Relaxed structures: Ti6MnIn2

In Ti6MnIn2, one In atom in 6 was replaced by Zn or Hg. All runs used one cell of 27 atoms, in which the atoms and the lattice relaxed.

Ti6MnIn2 (P-62m), relaxed in r2SCAN (VASP):
{"group": "P-62m", "cell": {"a": 7.674, "c": 3.128}, "sites": [["In", "2d", "1/3", "2/3", 0.5], ["Mn", "1a", 0, 0, 0], ["Ti", "3f", 0, 0.3587, 0], ["Ti", "3g", 0, 0.7566, 0.5]]}

Ti6MnIn2 (P-62m), relaxed in PBEsol (GPAW):
{"group": "P-62m", "cell": {"a": 7.592, "c": 3.096}, "sites": [["In", "2d", "1/3", "2/3", 0.5], ["Mn", "1a", 0, 0, 0], ["Ti", "3f", 0, 0.3577, 0], ["Ti", "3g", 0, 0.7547, 0.5]]}

Zn substituting for In in Ti6MnIn2 (P-62m), 1 in 6, relaxed in r2SCAN (VASP):
{"group": "P-6", "cell": {"a": 7.63, "c": 9.339}, "sites": [["In", "1c", "1/3", "2/3", 0], ["In", "2h", "1/3", "2/3", 0.3299], ["In", "2i", "2/3", "1/3", 0.3321], ["Mn", "1b", 0, 0, 0.5], ["Mn", "2g", 0, 0, 0.1651], ["Ti", "3j", 0.2489, 0.0019, 0], ["Ti", "3k", 0.0002, 0.6394, 0.5], ["Ti", "6l", 0.0011, 0.244, 0.3319], ["Ti", "6l", 0.3681, 0.3586, 0.162], ["Zn", "1e", "2/3", "1/3", 0]]}

Zn substituting for In in Ti6MnIn2 (P-62m), 1 in 6, relaxed in PBEsol (GPAW):
{"group": "P-6", "cell": {"a": 7.55, "c": 9.234}, "sites": [["In", "1c", "1/3", "2/3", 0], ["In", "2h", "1/3", "2/3", 0.3301], ["In", "2i", "2/3", "1/3", 0.3319], ["Mn", "1b", 0, 0, 0.5], ["Mn", "2g", 0, 0, 0.1645], ["Ti", "3j", 0.2514, 0.0022, 0], ["Ti", "3k", 0.0001, 0.6402, 0.5], ["Ti", "6l", 0.0012, 0.2458, 0.3316], ["Ti", "6l", 0.3669, 0.358, 0.1618], ["Zn", "1e", "2/3", "1/3", 0]]}

Hg substituting for In in Ti6MnIn2 (P-62m), 1 in 6, relaxed in r2SCAN (VASP):
{"group": "P-6", "cell": {"a": 7.665, "c": 9.377}, "sites": [["Hg", "1e", "2/3", "1/3", 0], ["In", "1c", "1/3", "2/3", 0], ["In", "2h", "1/3", "2/3", 0.3328], ["In", "2i", "2/3", "1/3", 0.3325], ["Mn", "1b", 0, 0, 0.5], ["Mn", "2g", 0, 0, 0.1671], ["Ti", "3j", 0.0022, 0.2442, 0], ["Ti", "3k", 0.3606, 0.3598, 0.5], ["Ti", "6l", 0.0019, 0.2441, 0.3335], ["Ti", "6l", 0.3604, 0.3593, 0.1653]]}

Hg substituting for In in Ti6MnIn2 (P-62m), 1 in 6, relaxed in PBEsol (GPAW):
{"group": "P-6", "cell": {"a": 7.589, "c": 9.27}, "sites": [["Hg", "1e", "2/3", "1/3", 0], ["In", "1c", "1/3", "2/3", 0], ["In", "2h", "1/3", "2/3", 0.3332], ["In", "2i", "2/3", "1/3", 0.332], ["Mn", "1b", 0, 0, 0.5], ["Mn", "2g", 0, 0, 0.1669], ["Ti", "3j", 0.0017, 0.2459, 0], ["Ti", "3k", 0.3598, 0.3585, 0.5], ["Ti", "6l", 0.0015, 0.2457, 0.3334], ["Ti", "6l", 0.3588, 0.3585, 0.1656]]}
